Relaxed structures: amorphous Hf66Al24Sc10 oxide

A learned potential made each cell by melting and quenching, and DFT then relaxed it at 0 K.

A cell of the glass, with its volume free (Al8Hf23O64Sc4), relaxed in r2SCAN+rVV10:
99
Lattice="10.4708 0 0 0 10.4708 0 0 0 10.4708" pbc="T T T"
O 8.453 0.832 0.011
O 1.307 3.749 0.188
O 3.491 9.592 0.369
O 6.083 2.553 0.537
Al 7.818 2.365 0.638
O 8.652 8.819 0.646
Hf 4.475 0.905 0.66
O 5.863 5.555 0.674
O 3.751 6.753 0.773
Hf 10.205 10.179 0.902
O 0.355 1.64 1.087
Hf 7.675 7.122 1.13
O 3.51 4.162 1.156
O 1.105 6.365 1.653
Sc 2.729 8.188 1.782
O 2.968 1.313 1.959
Hf 1.902 2.974 2.035
O 8.403 5.398 2.004
O 5.549 0.628 2.348
O 8.16 2.681 2.326
O 1.085 9.406 2.31
O 6.582 8.175 2.52
Hf 4.327 5.268 2.624
O 9.335 0.215 2.76
O 0.075 3.817 2.94
Hf 10.22 5.788 2.969
O 3.887 9.315 2.999
O 5.524 3.505 3.098
O 9.065 7.588 3.059
Al 5.684 9.493 3.284
Hf 7.377 4.28 3.423
O 3.209 6.779 3.407
O 6.091 5.87 3.58
O 1.201 1.72 3.662
Hf 9.574 2.012 3.693
O 2.84 4.008 3.667
Hf 2.519 0.069 3.822
Hf 9.891 9.23 3.994
Hf 5.708 1.79 4.125
O 6.927 0.162 4.153
Hf 7.282 7.295 4.423
O 3.79 1.506 4.531
O 8.687 5.362 4.673
O 7.744 2.702 4.772
O 0.635 6.284 4.753
O 1.228 9.034 4.77
O 5.899 8.674 4.991
O 9.405 0.468 5.186
Hf 2.438 7.188 5.238
Hf 2.215 2.879 5.284
O 8.563 8.566 5.413
O 3.386 9.165 5.533
O 10.392 2.94 5.614
O 1.696 0.899 5.921
O 5.874 4.088 5.91
Hf 7.477 10.214 6.03
Hf 10.154 5.09 6.212
O 4.083 6.522 6.194
O 5.932 1.241 6.282
O 6.761 6.629 6.328
O 1.647 4.548 6.461
Al 1.991 9.704 6.596
Al 5.411 5.528 6.758
Sc 4.755 8.456 6.817
Hf 10.31 1.243 6.92
Hf 7.187 2.932 6.884
O 3.311 2.684 6.995
O 1.757 7.866 7.078
O 9.501 6.708 7.293
O 0.318 9.832 7.285
O 8.299 1.151 7.406
O 8.681 4.227 7.539
O 6.593 9.097 7.57
O 3.215 10.092 7.937
Sc 4.531 1.36 7.961
Hf 7.626 7.159 8.078
Sc 2.173 3.642 8.31
O 5.938 2.967 8.394
Hf 0.248 8.132 8.413
O 0.558 2.279 8.512
O 5.871 5.732 8.525
O 8.764 8.8 8.521
O 4.28 7.85 8.718
O 0.536 5.247 8.889
Al 9.291 4.836 9.143
O 3.444 4.97 9.105
Al 3.006 8.922 9.302
O 5.634 0.284 9.506
Hf 7.387 9.8 9.602
O 3.733 2.257 9.68
O 1.807 7.573 9.698
O 8.469 6.238 9.761
O 0.695 9.678 9.762
Al 5.072 6.813 9.907
Hf 5.086 3.947 9.966
O 6.526 7.925 10.029
Al 0.069 2.604 10.16
O 8.966 3.422 10.167
Hf 2.042 5.7 10.427

A cell of the glass, with its volume free (Al9Hf23O64Sc3), relaxed in r2SCAN+rVV10:
99
Lattice="10.4598 0 0 0 10.4598 0 0 0 10.4598" pbc="T T T"
O 3.776 5.905 0.215
O 0.923 4.182 0.272
O 6.149 3.803 0.453
O 6.704 6.508 0.489
O 8.321 2.235 0.632
O 3.86 9.639 0.772
O 1.588 1.868 1.027
O 1.779 7.442 1.016
O 10.217 9.408 1.224
O 8.949 4.765 1.277
O 6.43 0.639 1.479
Al 7.615 3.619 1.479
Hf 8.583 0.365 1.637
Hf 5.738 9.146 1.59
Hf 3.287 0.942 1.692
Hf 8.364 6.823 1.709
O 7.739 8.71 1.849
Hf 0.508 3.303 2.107
Hf 3.156 6.355 2.093
O 4.784 7.559 2.544
O 9.942 1.62 2.7
O 1.841 4.842 2.706
Hf 0.831 8.567 2.682
O 4.333 2.353 2.843
O 7.23 3.069 3.046
O 2.164 10.117 3.014
O 4.654 10.253 3.016
O 9.96 6.856 3.178
O 4.422 5.178 3.274
O 7.442 6.22 3.426
O 1.865 2.417 3.486
O 7.706 0.238 3.57
Hf 6.005 1.351 3.565
O 10.015 4.198 3.831
O 2.019 7.165 3.772
Al 0.786 5.678 4.043
O 10.223 9.643 4.006
Hf 3.344 3.697 4.14
Hf 5.654 6.752 4.219
Hf 0.74 1.02 4.441
Al 3.552 9.909 4.421
O 6.63 8.466 4.724
Hf 8.368 3.189 4.762
Al 8.726 6.317 4.775
O 4.12 8.392 5.2
Hf 8.497 9.802 5.188
O 4.995 0.31 5.268
O 9.304 1.39 5.317
O 6.691 2.21 5.309
O 2.11 4.991 5.264
O 2.204 10.452 5.469
O 7.62 5.046 5.573
O 10.305 5.957 5.677
O 8.837 7.869 5.653
O 4.77 5.907 5.797
O 4.168 3.168 5.879
Sc 2.889 6.908 5.864
O 1.048 2.435 6.014
Al 5.676 9.196 6.036
O 1.438 8.02 6.616
O 9.181 3.556 6.669
Sc 0.732 4.348 6.701
O 7.145 10.224 6.674
Sc 5.316 1.656 6.759
O 10.186 10.077 6.814
Hf 10.093 1.694 7.341
Hf 9.998 7.578 7.288
Al 7.815 4.552 7.36
Hf 4.469 4.665 7.396
Hf 1.88 9.874 7.432
O 5.684 8.289 7.547
O 3.751 0.393 7.571
O 6.257 3.426 7.691
O 3.077 6.133 7.792
O 8.38 6.189 7.917
O 8.389 1.502 8.303
O 0.572 6.032 8.423
O 8.469 8.624 8.414
Al 7.702 10.305 8.439
O 0.36 3.379 8.488
O 1.185 0.971 8.581
O 3.312 3.56 8.555
O 5.688 5.675 8.724
O 6.094 0.803 8.769
Hf 6.825 7.384 8.837
O 3.077 8.725 8.769
O 0.593 8.566 8.964
O 8.226 4.051 9.101
Hf 4.449 10.138 9.34
Hf 2.166 7.092 9.378
Hf 7.03 2.468 9.484
Hf 1.958 2.576 9.587
Hf 9.821 5.017 9.739
O 6.008 8.899 10.026
Al 9.661 8.851 10.039
O 8.505 10.234 10.122
O 3.714 1.446 10.209
O 9.414 7.044 10.431
Al 5.453 5.36 10.453

A cell of the glass, with its volume free (Al8Hf23O64Sc4), relaxed in r2SCAN+rVV10:
99
Lattice="10.5879 0 0 0 10.5879 0 0 0 10.5879" pbc="T T T"
Al 0.202 1.449 0.047
Hf 4.674 7.958 0.04
O 6.037 0.846 0.177
O 9.026 4.531 0.225
O 4.106 2.786 0.282
O 9.027 1.769 0.362
O 1.054 8.544 0.56
Al 10.021 9.354 0.647
O 9.237 7.56 0.656
Al 6.774 9.927 0.716
O 0.914 3.051 0.781
O 6.535 3.432 0.817
O 4.975 6.162 0.882
Hf 2.256 10.195 1.111
O 8.45 9.956 1.214
O 0.92 5.887 1.413
O 0.257 0.25 1.591
O 3.327 8.356 1.594
O 5.641 8.998 1.679
Hf 10.242 4.198 1.809
Hf 5.407 2.041 1.855
Al 8.874 0.984 2.024
O 3.849 0.587 2.052
Sc 1.74 7.393 2.521
Al 8.97 7.48 2.517
O 7.059 0.947 2.663
O 9.424 2.543 2.678
O 10.477 8.257 2.878
O 8.921 5.773 2.975
O 5.114 3.284 3.311
O 2.093 9.407 3.302
Hf 4.189 9.554 3.257
O 7.87 8.52 3.508
O 9.262 0.271 3.83
O 0.336 4.05 3.819
Al 7.533 10.405 4.057
O 4.401 7.773 4.249
O 6.312 5.69 4.274
O 2.188 6.433 4.322
Hf 0.357 9.679 4.286
O 5.87 9.797 4.339
Hf 10.101 2.247 4.614
O 1.08 0.966 4.693
Hf 6.433 7.679 4.678
Hf 8.257 5.099 4.825
O 8.215 3.102 4.96
O 3.73 0.228 5.144
Hf 5.117 4.018 5.131
Hf 1.555 4.705 5.224
O 3.139 3.488 5.298
Al 3.378 7.122 5.466
O 0.276 8.292 5.642
O 8.082 6.929 5.733
O 7.236 0.311 5.841
Al 5.383 0.369 5.781
O 5.549 2.181 5.903
Sc 2.472 1.538 6.113
O 9.875 5.265 6.14
O 0.809 3.085 6.3
O 4.298 5.782 6.276
O 9.423 1.521 6.383
O 6.758 4.442 6.455
O 6.071 8.17 6.59
Hf 7.475 2.292 6.793
O 1.545 5.65 6.991
Hf 9.751 7.329 7.02
O 3.036 7.968 6.978
O 9.077 9.318 7.214
O 1.386 0.007 7.286
Sc 6.402 6.205 7.482
O 5.325 10.537 7.575
Hf 10 0.399 7.902
Hf 10.562 4.145 7.888
Hf 7.142 9.399 7.865
O 8.694 3.447 8.104
Hf 3.188 5.97 8.131
O 3.215 1.874 8.175
O 7.901 7.393 8.287
Hf 2.215 9.125 8.331
O 7.97 0.772 8.417
O 0.54 8.079 8.501
O 6.161 2.546 8.65
O 9.895 5.977 8.76
O 0.373 2.318 8.91
O 3.85 4.295 8.905
O 5.008 6.717 8.869
Hf 4.837 1.11 9.1
O 1.46 4.833 9.338
O 6.896 5.013 9.295
O 2.688 7.231 9.661
Hf 2.364 2.975 9.76
O 6.441 8.966 9.812
O 3.584 9.721 9.821
O 10.322 10.38 9.786
Hf 7.831 2.931 9.886
Sc 8.282 6.266 9.954
Hf 0.765 6.692 10.121
Hf 5.239 4.612 10.338
O 2.006 1.044 10.404

A cell of the glass, with its volume free (Al9Hf24O66Sc3), relaxed in r2SCAN+rVV10:
102
Lattice="10.8613 0 0 0 10.8613 0 0 0 10.8613" pbc="T T T"
Hf 4.639 2.27 0.085
O 8.182 8.646 0.143
O 6.699 1.573 0.207
O 2.852 3.456 0.261
Hf 1.23 9.663 0.322
Hf 6.825 10.309 0.259
Sc 3.402 5.401 0.598
O 5.151 4.087 0.829
O 6.76 6.532 0.964
O 1.49 5.957 1.209
O 9.667 6.296 1.153
Al 8.295 7.359 1.294
O 2.069 0.314 1.437
Hf 8.493 2.052 1.48
O 0.19 8.553 1.562
O 8.297 10.821 1.576
O 3.127 8.588 1.858
Hf 4.003 10.366 1.913
O 4.496 1.627 2.038
O 7.716 3.793 1.997
O 10.359 1.973 2.189
O 5.953 9.854 2.156
Hf 6.143 4.962 2.257
O 4.227 6.053 2.404
Hf 0.287 6.87 2.447
O 8.152 8.156 2.906
Hf 0.982 1.039 2.996
Al 3.361 7.382 3.184
Hf 7.584 10.191 3.39
O 7.759 1.378 3.515
O 0.511 10.138 3.686
O 3.514 0.033 3.786
Hf 4.187 2.163 3.909
O 5.482 3.734 3.922
O 1.772 6.978 3.943
O 2.193 2.392 4.084
O 6.833 5.937 4.112
O 9.96 6.605 4.178
Al 8.267 7.033 4.262
O 4.361 8.058 4.539
O 6.203 10.199 4.919
O 10.777 1.341 5.013
Sc 8.742 1.66 5.183
Al 6.628 4.314 5.239
O 8.831 10.325 5.202
O 8.268 3.607 5.344
O 1.034 4.59 5.344
O 4.596 1.299 5.633
Hf 0.081 10.036 5.597
Hf 4.025 10.063 5.554
Hf 0.651 6.477 5.667
O 7.677 7.91 5.703
Hf 5.692 7.284 5.826
O 2.13 9.318 5.804
Hf 1.008 2.785 5.867
O 7.045 5.606 6.549
O 10.708 8.231 6.536
O 5.659 3.517 6.564
Hf 7.22 10.191 6.725
O 9.796 5.668 6.756
Al 8.966 4.121 6.884
O 7.954 1.203 7.016
O 5.422 8.992 6.982
O 4.671 6.227 7.088
O 2.326 2.273 7.196
O 1.908 6.715 7.234
O 10.266 2.935 7.253
O 3.407 10.83 7.396
Hf 4.456 2.134 7.508
O 0.665 10.636 7.513
Hf 8.518 6.999 7.561
O 8.461 9.027 7.802
Hf 1.663 8.714 7.851
O 5.807 0.493 8.159
O 3.72 4.222 8.174
Hf 5.897 4.831 8.195
O 7.915 3.793 8.26
Al 1.947 0.766 8.432
Al 3.368 6.275 8.367
O 3.462 8.112 8.586
O 7.021 6.498 8.846
Hf 7.439 1.845 8.997
Hf 4.421 9.868 8.976
Al 10.292 2.811 9.136
O 5.686 2.936 9.161
O 9.537 7.105 9.239
O 3.427 1.75 9.309
O 0.898 1.909 9.307
Hf 2.131 3.604 9.309
O 0.145 4.349 9.507
O 2.393 10.185 9.497
O 8.007 10.763 9.516
O 0.695 8.289 9.634
Hf 9.455 9.217 9.596
O 2.236 5.709 9.67
O 4.742 6.015 9.802
O 5.774 8.76 10.065
O 9.027 2.329 10.235
Al 6.109 7.054 10.235
Sc 0.237 6.194 10.279
O 10.548 10.567 10.557
O 4.688 0.005 10.84

A cell of the glass, with its volume free (Al8Hf23O64Sc4), relaxed in r2SCAN+rVV10:
99
Lattice="10.5244 0 0 0 10.5244 0 0 0 10.5244" pbc="T T T"
O 6.025 2.197 0.03
O 3.815 0.821 0.217
O 0.24 3.568 0.257
Al 9.203 0.323 0.355
O 0.478 0.976 0.423
O 2.433 6.214 0.356
O 7.848 3.944 0.499
Hf 7.999 5.886 0.768
Hf 5.736 0.104 0.899
O 6.585 8.663 0.923
Hf 4.228 5.408 1.309
O 7.649 0.708 1.371
O 3.334 3.487 1.362
O 6.1 6.107 1.512
O 9.362 9.644 1.727
Hf 2.048 7.775 1.796
O 2.199 9.775 1.801
Sc 7.101 2.685 1.937
Hf 0.497 2.759 1.977
O 5.435 1.599 2.493
O 9.222 2.156 2.531
O 8.174 6.966 2.499
O 3.822 7.093 2.51
O 0.426 7.169 2.595
O 5.283 9.625 2.711
Hf 6.187 7.787 2.752
O 1.956 1.782 2.874
Al 8.847 0.432 2.954
O 0.807 4.405 2.979
O 4.884 4.44 3.043
Hf 9.507 8.273 3.258
Hf 3.838 2.667 3.365
O 7.648 3.95 3.473
Hf 1.874 10.483 3.808
O 10.303 10.312 3.85
O 2.247 8.514 3.979
O 7.686 1.093 4.162
O 7.458 8.79 4.151
O 3.702 0.758 4.253
Hf 5.645 0.312 4.381
Al 8.527 2.699 4.432
O 5.452 6.66 4.404
Hf 6.159 4.735 4.665
O 10.267 2.571 4.836
O 5.528 2.679 4.827
Hf 1.106 4.264 4.897
O 2.96 3.527 5.017
Hf 3.635 7.515 4.958
O 2.101 6.063 5.329
O 9.67 7.932 5.258
O 4.903 9.036 5.433
O 7.472 5.949 5.835
O 1.566 0.296 5.874
O 10.262 5.313 5.942
O 7.877 3.362 5.983
Hf 7.703 7.96 6.073
Al 0.414 1.61 6.164
O 5.548 0.717 6.383
Hf 0.635 7.15 6.395
O 5.252 4.589 6.561
O 2.553 8.135 6.695
Hf 6.055 2.594 6.86
O 1.243 3.014 6.87
Hf 8.698 4.906 7.146
O 7.64 9.658 7.099
Sc 3.093 3.885 7.204
O 9.781 1.267 7.405
Al 1.895 9.898 7.367
Sc 5.355 9.642 7.478
O 9.058 7.022 7.596
O 5.996 7.621 7.586
O 0.412 8.924 7.626
O 3.558 5.797 7.934
Al 8.419 0.379 8.112
O 4.387 2.614 8.059
O 7.16 1.616 8.213
O 7.066 4.179 8.376
Hf 5.575 5.715 8.379
O 1.013 6.542 8.375
O 9.954 4.191 8.515
O 1.573 0.762 8.573
O 3.255 9.472 8.587
Hf 2.863 7.445 8.874
Hf 0.321 2.4 8.978
Hf 9.97 7.986 9.144
O 2.222 3.544 9.209
O 5.878 9.853 9.436
O 8.986 9.743 9.473
Al 7.463 2.811 9.584
O 7.206 6.677 9.632
O 8.954 1.776 9.806
O 4.628 7.277 9.839
Al 6.188 8.142 9.82
Sc 0.86 5.186 9.927
O 4.898 4.64 10.041
Hf 4.025 2.776 10.07
O 1.386 8.466 10.236
Hf 2.102 10.407 10.35
O 9.822 6.482 10.513

A cell of the glass, with its volume free (Al9Hf24O66Sc3), relaxed in r2SCAN+rVV10:
102
Lattice="10.6633 0 0 0 10.6633 0 0 0 10.6633" pbc="T T T"
O 10.048 7.772 0.04
O 4.452 7.292 0.152
O 8.009 3.116 0.315
O 2.296 9.291 0.313
O 4.537 0.694 0.444
O 7.155 5.896 0.385
O 1.967 6.608 0.375
O 2.442 1.85 0.514
O 4.356 4.311 0.619
O 10.443 2.131 0.809
O 9.722 9.919 0.949
O 7.459 8.664 1.034
Hf 6.144 10.504 1.292
Sc 0.639 0.374 1.351
Hf 6.069 7.246 1.404
O 9.413 5.871 1.539
Al 8.885 2.211 1.551
Hf 2.969 7.877 1.623
O 7.751 0.894 1.906
Al 3.487 1.528 1.977
O 4.907 8.965 1.966
Hf 9.651 7.905 2.09
O 6.311 4.156 2.157
O 0.931 8.155 2.448
Al 4.599 4.437 2.512
O 4.408 6.292 2.527
Hf 8.06 4.958 2.748
O 2.208 0.472 2.777
O 3.345 3.167 2.786
O 4.89 0.817 2.871
O 8.928 3.158 2.988
O 10.143 0.719 3.119
O 7.254 6.87 3.11
Al 8.38 0.191 3.46
O 8.943 9.156 3.519
O 3.121 8.344 3.637
O 6.702 9.954 3.755
O 2.078 5.786 4.038
O 9.839 6.844 3.985
Hf 4.652 9.789 3.954
O 0.597 2.878 4.269
Hf 0.992 0.712 4.449
Hf 2.334 3.794 4.489
O 4.542 4.618 4.467
Hf 1.119 7.715 4.52
Hf 4.025 6.64 4.626
O 8.371 4.705 4.723
Hf 7.548 8.263 4.691
O 5.506 8.044 4.765
O 8.16 1.234 4.873
Hf 9.376 2.923 5.058
O 0.95 9.563 5.219
O 2.623 1.725 5.285
Al 9.518 5.844 5.467
O 2.681 7.511 5.912
O 3.976 9.991 5.872
O 10.34 1.068 6.136
O 8.073 6.791 6.227
O 0.153 6.94 6.225
Al 4.67 4.473 6.301
O 10.395 4.461 6.257
O 8.389 9.425 6.285
O 2.811 4.449 6.374
Al 8.316 0.597 6.597
O 4.832 2.69 6.634
O 4.798 6.32 6.586
Hf 3.731 1.108 6.805
O 6.399 4.46 6.778
O 8.283 2.567 6.957
O 6.531 0.686 7.123
Al 6.502 2.668 7.242
Sc 9.43 7.942 7.326
Hf 3.734 8.378 7.344
Sc 1.212 5.326 7.403
Hf 6.609 6.256 7.75
O 5.769 8.368 7.826
Hf 0.361 0.387 7.97
O 2.367 1.461 8.217
O 2.123 9.428 8.274
Al 6.095 10.096 8.31
O 10.615 2.369 8.386
O 4.381 10.457 8.423
O 8.924 0.481 8.516
O 2.722 6.948 8.508
O 10.344 9.168 8.607
O 0.032 6.497 8.681
O 7.983 4.915 8.788
O 8.136 7.581 8.914
O 6.552 2.725 9.011
Hf 8.747 2.965 8.98
O 2.118 4.351 9.145
O 5.296 5.353 9.082
Hf 1.196 7.97 9.547
Hf 2.973 0.229 9.857
O 0.873 0.512 9.921
O 10.17 4.211 9.949
O 6.794 10.258 9.92
Hf 1.047 2.82 9.982
Hf 3.465 5.627 9.969
Hf 8.709 9.425 9.994
Hf 9.215 5.963 10.119
Hf 6.258 4.119 10.496
